Relaxed structures from a DFT study of Ta(CH3C(CH2)CH3)I4 adsorbed on Al-terminated Al3Ta(110)

They can include metastable forms and reference structures, such as a clean host or a free molecule. Learned potentials proposed many of the starting structures, and made any amorphous part.

A slab (Al66C4H8I4Ta19, net moment 0.8 μB), relaxed in rev-vdW-DF2 with the first 48 atoms held:
101
Lattice="10.8783 0 0 -2.7196 12.8247 0 0 0 27.5" pbc="T T F"
Al 1.36 2.138 6
Al 4.079 2.138 6
Al 6.799 2.138 6
Al 9.518 2.138 6
Al -1.36 6.412 6
Al 1.36 6.412 6
Al 4.079 6.412 6
Al 6.799 6.412 6
Al -1.36 10.687 6
Al 1.36 10.687 6
Al 4.079 10.687 6
Al 6.799 10.687 6
Al 0 0 7.36
Ta 2.72 0 7.36
Al 5.439 0 7.36
Ta 8.159 0 7.36
Ta 0 4.275 7.36
Al 2.72 4.275 7.36
Ta 5.439 4.275 7.36
Al 8.159 4.275 7.36
Al 0 8.55 7.36
Ta 2.72 8.55 7.36
Al 5.439 8.55 7.36
Ta 8.159 8.55 7.36
Al 1.36 2.138 8.72
Al 4.079 2.138 8.72
Al 6.799 2.138 8.72
Al 9.518 2.138 8.72
Al -1.36 6.412 8.72
Al 1.36 6.412 8.72
Al 4.079 6.412 8.72
Al 6.799 6.412 8.72
Al -1.36 10.687 8.72
Al 1.36 10.687 8.72
Al 4.079 10.687 8.72
Al 6.799 10.687 8.72
Ta 0 0 10.079
Al 2.72 0 10.079
Ta 5.439 0 10.079
Al 8.159 0 10.079
Al 0 4.275 10.079
Ta 2.72 4.275 10.079
Al 5.439 4.275 10.079
Ta 8.159 4.275 10.079
Ta 0 8.55 10.079
Al 2.72 8.55 10.079
Ta 5.439 8.55 10.079
Al 8.159 8.55 10.079
Al 1.36 2.139 11.412
Al 4.083 2.136 11.414
Al 6.804 2.138 11.413
Al 9.519 2.14 11.407
Al 1.36 6.42 11.425
Al 4.076 6.417 11.417
Al 6.794 6.415 11.384
Al -1.36 10.683 11.399
Al 1.354 10.671 11.395
Al 4.078 10.684 11.433
Al 6.797 10.691 11.399
Al 9.517 6.409 11.461
Ta 0.014 4.28 12.737
Ta 5.445 4.283 12.763
Ta 8.14 8.553 12.76
Ta 0.006 12.81 12.755
Ta 5.454 12.821 12.766
Ta 2.696 8.544 12.897
Al 0.01 0.015 13.005
Al 5.459 0.003 13.018
Al 2.73 4.28 13.006
Al 8.175 4.284 12.997
Al -0.046 8.5 12.976
Al 5.435 8.562 12.977
Al 1.368 2.144 14.047
Al 6.806 2.142 14.049
Al 9.536 2.147 14.034
Al 6.801 6.421 13.993
Al 1.368 10.737 14.044
Al 6.821 10.691 14.025
Al 4.08 2.135 14.057
Al 4.106 6.397 14.121
Al -1.386 10.682 14.063
Al 4.123 10.709 14.148
Al 1.304 6.333 14.163
Al 9.46 6.357 14.257
Ta 2.276 8.376 15.777
C -0.771 6.338 16.205
C 0.773 6.567 16.193
H -0.492 4.16 16.321
H 1.273 5.606 16.436
H -1.627 8.361 16.462
I 0.33 10.386 16.556
H 8.764 4.712 16.809
C -1.04 4.965 16.837
I 4.233 6.519 16.785
I 4.236 10.4 16.769
C -1.566 7.394 16.98
H 8.273 7.048 17.112
H 1.045 7.165 17.117
H -0.723 4.961 17.898
H -1.14 7.566 17.986
I 2.068 8.474 19.004

A slab (Al66C4H8I4Ta19, net moment 0.2 μB), relaxed in rev-vdW-DF2 with the first 48 atoms held:
101
Lattice="10.8783 0 0 -2.7196 12.8247 0 0 0 27.5" pbc="T T F"
Al 1.36 2.138 6
Al 4.079 2.138 6
Al 6.799 2.138 6
Al 9.518 2.138 6
Al -1.36 6.412 6
Al 1.36 6.412 6
Al 4.079 6.412 6
Al 6.799 6.412 6
Al -1.36 10.687 6
Al 1.36 10.687 6
Al 4.079 10.687 6
Al 6.799 10.687 6
Al 0 0 7.36
Ta 2.72 0 7.36
Al 5.439 0 7.36
Ta 8.159 0 7.36
Ta 0 4.275 7.36
Al 2.72 4.275 7.36
Ta 5.439 4.275 7.36
Al 8.159 4.275 7.36
Al 0 8.55 7.36
Ta 2.72 8.55 7.36
Al 5.439 8.55 7.36
Ta 8.159 8.55 7.36
Al 1.36 2.138 8.72
Al 4.079 2.138 8.72
Al 6.799 2.138 8.72
Al 9.518 2.138 8.72
Al -1.36 6.412 8.72
Al 1.36 6.412 8.72
Al 4.079 6.412 8.72
Al 6.799 6.412 8.72
Al -1.36 10.687 8.72
Al 1.36 10.687 8.72
Al 4.079 10.687 8.72
Al 6.799 10.687 8.72
Ta 0 0 10.079
Al 2.72 0 10.079
Ta 5.439 0 10.079
Al 8.159 0 10.079
Al 0 4.275 10.079
Ta 2.72 4.275 10.079
Al 5.439 4.275 10.079
Ta 8.159 4.275 10.079
Ta 0 8.55 10.079
Al 2.72 8.55 10.079
Ta 5.439 8.55 10.079
Al 8.159 8.55 10.079
Al 1.361 2.134 11.431
Al 4.076 2.132 11.42
Al 6.797 2.139 11.4
Al 9.52 2.141 11.399
Al -1.359 6.417 11.415
Al 1.36 6.412 11.418
Al 4.079 6.407 11.415
Al 6.798 6.412 11.413
Al -1.357 10.692 11.416
Al 1.358 10.69 11.432
Al 4.077 10.683 11.399
Al 6.8 10.685 11.398
Ta 8.158 -0.001 12.777
Ta -0.008 4.265 12.784
Ta 5.442 4.261 12.785
Ta 2.727 8.557 12.781
Ta 8.155 8.562 12.782
Ta -0.001 12.823 12.776
Al 0.005 0.011 12.998
Al 2.714 4.245 13.044
Al 8.156 4.29 12.993
Al 5.44 8.534 12.992
Al 0.005 8.578 13.041
Al 2.712 12.809 13.001
Al 6.805 2.137 14.026
Al 9.503 2.147 14.027
Al 4.092 10.676 14.027
Al 6.79 10.685 14.023
Al 4.081 2.105 14.099
Al -1.354 6.413 14.053
Al 1.359 6.412 14.056
Al 4.073 6.411 14.053
Al 6.799 6.412 14.052
Al -1.363 10.714 14.092
Al 1.357 2.114 14.154
Al 1.362 10.705 14.161
I 0.819 2.035 16.927
I 1.849 10.732 16.916
I 4.673 1.825 17.023
I -1.97 10.906 16.984
Ta -0.037 12.802 17.545
C 2.153 0.423 19.63
C 0.498 12.246 19.56
H -0.025 0.615 19.757
H 0.265 11.205 19.817
H 3.523 2.123 19.863
H 1.803 2.571 19.869
H -2.161 11.762 19.875
H 1.515 12.526 19.867
C -1.932 12.803 20.14
C 2.523 1.797 20.176
H 0.775 0.051 21.243
H 2.517 1.754 21.281

A slab (Al66C4H8I4Ta19, net moment 0.6 μB), relaxed in rev-vdW-DF2 with the first 48 atoms held:
101
Lattice="10.8783 0 0 -2.7196 12.8247 0 0 0 27.5" pbc="T T F"
Al 1.36 2.138 6
Al 4.079 2.138 6
Al 6.799 2.138 6
Al 9.518 2.138 6
Al -1.36 6.412 6
Al 1.36 6.412 6
Al 4.079 6.412 6
Al 6.799 6.412 6
Al -1.36 10.687 6
Al 1.36 10.687 6
Al 4.079 10.687 6
Al 6.799 10.687 6
Al 0 0 7.36
Ta 2.72 0 7.36
Al 5.439 0 7.36
Ta 8.159 0 7.36
Ta 0 4.275 7.36
Al 2.72 4.275 7.36
Ta 5.439 4.275 7.36
Al 8.159 4.275 7.36
Al 0 8.55 7.36
Ta 2.72 8.55 7.36
Al 5.439 8.55 7.36
Ta 8.159 8.55 7.36
Al 1.36 2.138 8.72
Al 4.079 2.138 8.72
Al 6.799 2.138 8.72
Al 9.518 2.138 8.72
Al -1.36 6.412 8.72
Al 1.36 6.412 8.72
Al 4.079 6.412 8.72
Al 6.799 6.412 8.72
Al -1.36 10.687 8.72
Al 1.36 10.687 8.72
Al 4.079 10.687 8.72
Al 6.799 10.687 8.72
Ta 0 0 10.079
Al 2.72 0 10.079
Ta 5.439 0 10.079
Al 8.159 0 10.079
Al 0 4.275 10.079
Ta 2.72 4.275 10.079
Al 5.439 4.275 10.079
Ta 8.159 4.275 10.079
Ta 0 8.55 10.079
Al 2.72 8.55 10.079
Ta 5.439 8.55 10.079
Al 8.159 8.55 10.079
Al 1.362 2.137 11.413
Al 4.08 2.143 11.419
Al 6.801 2.138 11.418
Al 9.519 2.132 11.415
Al -1.352 6.416 11.396
Al 1.357 6.42 11.414
Al 4.075 6.413 11.411
Al 6.8 6.411 11.427
Al 1.355 10.691 11.403
Al 4.081 10.686 11.387
Al -1.357 10.686 11.46
Al 6.806 10.682 11.461
Ta 2.721 8.549 12.729
Ta 8.166 8.515 12.729
Ta 2.72 0.006 12.774
Ta 0.005 4.268 12.798
Ta 5.439 4.281 12.771
Ta 5.45 12.817 12.773
Al 5.449 8.528 12.893
Al 5.441 0.004 12.97
Al 2.723 4.298 12.997
Al 8.157 4.274 13.005
Al 8.158 12.794 12.984
Al -0.001 8.586 13.079
Al 1.376 2.127 14.047
Al -1.337 6.427 14.018
Al 4.117 10.707 14.013
Al 4.092 2.143 14.056
Al 6.798 2.135 14.059
Al 9.511 2.125 14.051
Al 1.359 6.44 14.102
Al 4.127 6.431 14.097
Al 6.788 6.397 14.139
Al 1.336 10.704 14.078
Al -1.406 10.691 14.201
Al 6.762 10.594 14.263
Ta 5.203 8.679 15.734
C 8.505 10.758 16.105
H 0.023 0.098 16.26
H -1.647 8.689 16.341
C 6.985 10.411 16.31
I 2.918 10.599 16.502
I 2.982 6.552 16.595
H 6.436 11.314 16.634
H -1.035 12.409 16.64
H -0.438 9.934 16.75
C -2.097 12.126 16.733
I 7.042 6.598 16.784
C -1.513 9.684 16.791
H 6.937 9.726 17.168
H -2.354 12.112 17.809
H -1.795 9.606 17.86
I 4.977 8.841 18.673

A slab (Al66C4H8I4Ta19, net moment 0.6 μB), relaxed in rev-vdW-DF2 with the first 48 atoms held:
101
Lattice="10.8783 0 0 -2.7196 12.8247 0 0 0 27.5" pbc="T T F"
Al 1.36 2.138 6
Al 4.079 2.138 6
Al 6.799 2.138 6
Al 9.518 2.138 6
Al -1.36 6.412 6
Al 1.36 6.412 6
Al 4.079 6.412 6
Al 6.799 6.412 6
Al -1.36 10.687 6
Al 1.36 10.687 6
Al 4.079 10.687 6
Al 6.799 10.687 6
Al 0 0 7.36
Ta 2.72 0 7.36
Al 5.439 0 7.36
Ta 8.159 0 7.36
Ta 0 4.275 7.36
Al 2.72 4.275 7.36
Ta 5.439 4.275 7.36
Al 8.159 4.275 7.36
Al 0 8.55 7.36
Ta 2.72 8.55 7.36
Al 5.439 8.55 7.36
Ta 8.159 8.55 7.36
Al 1.36 2.138 8.72
Al 4.079 2.138 8.72
Al 6.799 2.138 8.72
Al 9.518 2.138 8.72
Al -1.36 6.412 8.72
Al 1.36 6.412 8.72
Al 4.079 6.412 8.72
Al 6.799 6.412 8.72
Al -1.36 10.687 8.72
Al 1.36 10.687 8.72
Al 4.079 10.687 8.72
Al 6.799 10.687 8.72
Ta 0 0 10.079
Al 2.72 0 10.079
Ta 5.439 0 10.079
Al 8.159 0 10.079
Al 0 4.275 10.079
Ta 2.72 4.275 10.079
Al 5.439 4.275 10.079
Ta 8.159 4.275 10.079
Ta 0 8.55 10.079
Al 2.72 8.55 10.079
Ta 5.439 8.55 10.079
Al 8.159 8.55 10.079
Al 1.358 2.148 11.433
Al 4.081 2.142 11.432
Al 6.806 2.135 11.385
Al -1.357 6.408 11.41
Al 1.362 6.405 11.399
Al 4.085 6.406 11.445
Al 6.812 6.411 11.402
Al -1.362 10.695 11.414
Al 1.358 10.691 11.417
Al 4.074 10.68 11.415
Al 6.793 10.687 11.41
Al 9.521 2.142 11.465
Ta 5.491 4.277 12.729
Ta 2.709 0.016 12.778
Ta 0.027 4.291 12.751
Ta 2.719 8.541 12.759
Ta 8.152 8.562 12.786
Ta 5.416 12.813 12.757
Al 10.861 0.032 12.964
Al 2.768 4.256 12.993
Al 5.43 8.538 13.012
Al -0.004 8.551 12.964
Al 2.702 12.823 13.006
Al 8.205 4.244 13.059
Al 6.789 2.148 13.994
Al 1.403 6.43 14.041
Al 6.812 6.385 14.024
Al 4.06 10.679 14.05
Al 6.779 10.704 14.043
Al 9.504 6.414 14.088
Al -1.357 10.699 14.052
Al 1.355 10.686 14.057
Al 4.068 2.12 14.165
Al 9.479 2.087 14.226
Al 1.355 2.188 14.165
Al 4.083 6.419 14.202
Ta 2.073 4.252 15.867
H 1.336 1.18 15.994
C 10.19 1.932 16.15
C 0.842 2.163 16.219
H 7.709 12.573 16.252
H 9.502 4.003 16.465
I 0.088 6.473 16.511
H 8.807 0.323 16.71
C 9.882 0.562 16.762
I 4.201 2.445 16.807
I 4.048 6.349 16.845
H 8.316 2.755 16.909
C 9.393 3.001 16.906
H 1.155 2.277 17.27
H 10.183 0.54 17.827
H 9.721 3.068 17.96
I 1.723 4.312 18.77

A slab (Al66C4H8I4Ta19), relaxed in rev-vdW-DF2 with the first 48 atoms held:
101
Lattice="10.8783 0 0 -2.7196 12.8247 0 0 0 27.5" pbc="T T F"
Al 1.36 2.138 6
Al 4.079 2.138 6
Al 6.799 2.138 6
Al 9.518 2.138 6
Al -1.36 6.412 6
Al 1.36 6.412 6
Al 4.079 6.412 6
Al 6.799 6.412 6
Al -1.36 10.687 6
Al 1.36 10.687 6
Al 4.079 10.687 6
Al 6.799 10.687 6
Al 0 0 7.36
Ta 2.72 0 7.36
Al 5.439 0 7.36
Ta 8.159 0 7.36
Ta 0 4.275 7.36
Al 2.72 4.275 7.36
Ta 5.439 4.275 7.36
Al 8.159 4.275 7.36
Al 0 8.55 7.36
Ta 2.72 8.55 7.36
Al 5.439 8.55 7.36
Ta 8.159 8.55 7.36
Al 1.36 2.138 8.72
Al 4.079 2.138 8.72
Al 6.799 2.138 8.72
Al 9.518 2.138 8.72
Al -1.36 6.412 8.72
Al 1.36 6.412 8.72
Al 4.079 6.412 8.72
Al 6.799 6.412 8.72
Al -1.36 10.687 8.72
Al 1.36 10.687 8.72
Al 4.079 10.687 8.72
Al 6.799 10.687 8.72
Ta 0 0 10.079
Al 2.72 0 10.079
Ta 5.439 0 10.079
Al 8.159 0 10.079
Al 0 4.275 10.079
Ta 2.72 4.275 10.079
Al 5.439 4.275 10.079
Ta 8.159 4.275 10.079
Ta 0 8.55 10.079
Al 2.72 8.55 10.079
Ta 5.439 8.55 10.079
Al 8.159 8.55 10.079
Al 1.36 2.134 11.413
Al 4.079 2.136 11.419
Al 6.802 2.145 11.41
Al 9.519 2.137 11.419
Al -1.361 6.412 11.441
Al 1.362 6.411 11.436
Al 4.079 6.412 11.388
Al 6.797 6.413 11.434
Al -1.36 10.688 11.419
Al 1.357 10.68 11.409
Al 4.08 10.689 11.419
Al 6.799 10.691 11.413
Ta 0.003 4.268 12.734
Ta 8.155 8.56 12.733
Ta 8.157 0.015 12.805
Ta 5.433 4.288 12.784
Ta 2.726 8.538 12.783
Ta 0.002 12.811 12.804
Al 0 0 13.024
Al 5.439 0 13.007
Al 2.705 4.287 12.996
Al 8.162 4.321 13.002
Al -0.003 8.498 13.007
Al 5.453 8.54 12.993
Al 4.077 6.413 14.003
Al 1.36 2.155 14.054
Al 4.076 2.15 14.06
Al 6.796 2.159 14.052
Al 9.531 2.19 14.075
Al 9.517 6.409 14.125
Al -1.372 10.636 14.077
Al 1.362 10.666 14.05
Al 4.082 10.675 14.06
Al 6.797 10.671 14.054
Al 1.348 6.375 14.203
Al 6.813 6.452 14.195
I 1.393 5.963 16.916
I 6.628 6.917 16.914
I 8.966 3.767 16.952
I -0.898 9.084 16.956
Ta 9.423 6.434 17.383
C -0.698 6.281 19.417
C 8.751 6.558 19.507
H -0.334 5.283 19.692
H 6.809 5.559 19.697
H 0.015 7.069 19.691
H 7.326 8.216 19.681
H 8.2 4.453 19.777
H -1.848 8.717 19.782
C 7.847 5.456 20.047
C 8.323 7.919 20.043
H 8.268 7.865 21.146
H 7.829 5.522 21.151
